Relaxed structures: Fm-3m Au(110) on F-43m BAs(110)

4 cells of Au(110) on 3 of BAs(110), with [1-10] along [1-1-2]; the film is strained by +0.7% and +0.7% in the plane and −0.9% along its normal. The learned potential PET-MAD placed the film on the substrate, for up to three pairs of terminations. DFT then relaxed up to 6 Å on each side of the interface, with the rest of the substrate held and the rest of the film rigid, and the same atoms of each slab alone.

The strained slab of Fm-3m Au(110) alone (Au32), relaxed in r2SCAN+rVV10:
32
Lattice="3.3803 4.7805 0 -6.7606 4.7805 0 0 0 23.04" pbc="T T F"
Au -0.532 2.335 6.572
Au -3.911 4.725 6.575
Au 1.157 4.727 6.571
Au -2.218 7.116 6.576
Au -3.065 2.338 7.807
Au -6.449 4.729 7.8
Au -1.376 4.729 7.804
Au -4.757 7.119 7.798
Au -0.532 2.35 9.386
Au -3.911 4.741 9.388
Au 1.16 4.739 9.386
Au -2.223 7.131 9.389
Au -3.067 2.352 10.776
Au -6.447 4.744 10.775
Au -1.376 4.743 10.776
Au -4.758 7.134 10.775
Au -0.533 2.355 12.259
Au -3.913 4.745 12.259
Au 1.157 4.745 12.259
Au -2.223 7.135 12.259
Au -3.068 2.355 13.653
Au -6.448 4.745 13.653
Au -1.378 4.745 13.653
Au -4.758 7.136 13.653
Au -0.534 2.348 15.237
Au -3.914 4.738 15.237
Au 1.157 4.738 15.237
Au -2.224 7.128 15.237
Au -3.067 2.346 16.468
Au -6.447 4.736 16.468
Au -1.377 4.736 16.468
Au -4.757 7.127 16.468
